Relaxed structures: Ag(001) on SrF2(111) (fluorite structure)

The metal film is strained to fit the substrate, and the learned potential PET-MAD placed it. DFT then relaxed the substrate's upper half and the film's two nearest planes, with the rest of the film rigid.

The substrate's slab alone (48 F and 24 Sr atoms), relaxed in r2SCAN+rVV10:
72
Lattice="8.1506 0 0 0 14.1172 0 0 0 28.3407" pbc="T T F"
F 0.007 2.352 5.5
F 4.082 2.352 5.5
F 2.044 5.881 5.5
F 6.12 5.881 5.5
F 0.007 9.411 5.5
F 4.082 9.411 5.5
F 2.044 12.94 5.5
F 6.12 12.94 5.5
Sr 2.042 1.176 6.324
Sr 6.117 1.176 6.324
Sr 0.004 4.706 6.324
Sr 4.08 4.706 6.324
Sr 2.042 8.235 6.324
Sr 6.117 8.235 6.324
Sr 0.004 11.764 6.324
Sr 4.08 11.764 6.324
F 0.005 0.001 7.172
F 4.081 0.001 7.172
F 2.043 3.53 7.172
F 6.118 3.53 7.172
F 0.005 7.059 7.172
F 4.081 7.059 7.172
F 2.043 10.589 7.172
F 6.118 10.589 7.172
F 2.039 1.176 8.812
F 6.115 1.176 8.812
F 0.002 4.705 8.812
F 4.077 4.705 8.812
F 2.039 8.234 8.812
F 6.115 8.234 8.812
F 0.002 11.764 8.812
F 4.077 11.764 8.812
Sr 0 0 9.662
Sr 4.075 0 9.662
Sr 2.038 3.529 9.662
Sr 6.113 3.529 9.662
Sr 0 7.059 9.662
Sr 4.075 7.059 9.662
Sr 2.038 10.588 9.662
Sr 6.113 10.588 9.662
F 0.001 2.353 10.514
F 4.077 2.353 10.514
F 2.039 5.882 10.514
F 6.114 5.882 10.514
F 0.001 9.411 10.514
F 4.077 9.411 10.514
F 2.039 12.941 10.514
F 6.114 12.941 10.514
F 2.039 3.525 12.153
F 6.114 3.525 12.153
F 0.002 7.055 12.153
F 4.077 7.055 12.153
F 2.039 10.584 12.153
F 6.114 10.584 12.153
F 0.002 14.113 12.153
F 4.077 14.113 12.153
Sr -0.001 2.35 13.002
Sr 4.075 2.35 13.002
Sr 2.037 5.88 13.002
Sr 6.112 5.88 13.002
Sr -0.001 9.409 13.002
Sr 4.075 9.409 13.002
Sr 2.037 12.938 13.002
Sr 6.112 12.938 13.002
F 2.038 1.174 13.824
F 6.113 1.174 13.824
F 0 4.703 13.824
F 4.075 4.703 13.824
F 2.038 8.232 13.824
F 6.113 8.232 13.824
F 0 11.762 13.824
F 4.075 11.762 13.824

The strained film alone (60 Ag atoms), relaxed in r2SCAN+rVV10:
60
Lattice="8.1506 0 0 0 14.1172 0 0 0 28.3407" pbc="T T F"
Ag 1.51 2.123 15.904
Ag 4.227 2.123 15.904
Ag 6.944 2.122 15.904
Ag 1.51 4.946 15.904
Ag 4.227 4.946 15.904
Ag 6.944 4.946 15.904
Ag 1.51 7.769 15.904
Ag 4.227 7.769 15.904
Ag 6.944 7.769 15.904
Ag 1.51 10.593 15.904
Ag 4.227 10.593 15.904
Ag 6.944 10.593 15.904
Ag 1.51 13.416 15.904
Ag 4.227 13.416 15.904
Ag 6.944 13.416 15.904
Ag 0.152 0.711 18.032
Ag 2.869 0.711 18.032
Ag 5.586 0.711 18.032
Ag 0.152 3.535 18.032
Ag 2.869 3.535 18.032
Ag 5.586 3.535 18.032
Ag 0.152 6.358 18.032
Ag 2.869 6.358 18.032
Ag 5.586 6.358 18.032
Ag 0.152 9.181 18.032
Ag 2.869 9.181 18.032
Ag 5.586 9.181 18.032
Ag 0.152 12.005 18.032
Ag 2.869 12.005 18.032
Ag 5.586 12.005 18.032
Ag 1.512 2.124 20.182
Ag 4.229 2.124 20.182
Ag 6.946 2.124 20.182
Ag 1.512 4.947 20.182
Ag 4.229 4.947 20.182
Ag 6.946 4.947 20.182
Ag 1.512 7.771 20.182
Ag 4.229 7.771 20.182
Ag 6.946 7.771 20.182
Ag 1.512 10.594 20.182
Ag 4.229 10.594 20.182
Ag 6.946 10.594 20.182
Ag 1.512 13.418 20.182
Ag 4.229 13.418 20.182
Ag 6.946 13.418 20.182
Ag 0.154 0.712 22.219
Ag 2.871 0.712 22.219
Ag 5.588 0.712 22.219
Ag 0.154 3.536 22.219
Ag 2.871 3.536 22.219
Ag 5.588 3.536 22.219
Ag 0.154 6.359 22.219
Ag 2.871 6.359 22.219
Ag 5.588 6.359 22.219
Ag 0.154 9.183 22.219
Ag 2.871 9.183 22.219
Ag 5.588 9.183 22.219
Ag 0.154 12.006 22.219
Ag 2.871 12.006 22.219
Ag 5.588 12.006 22.219
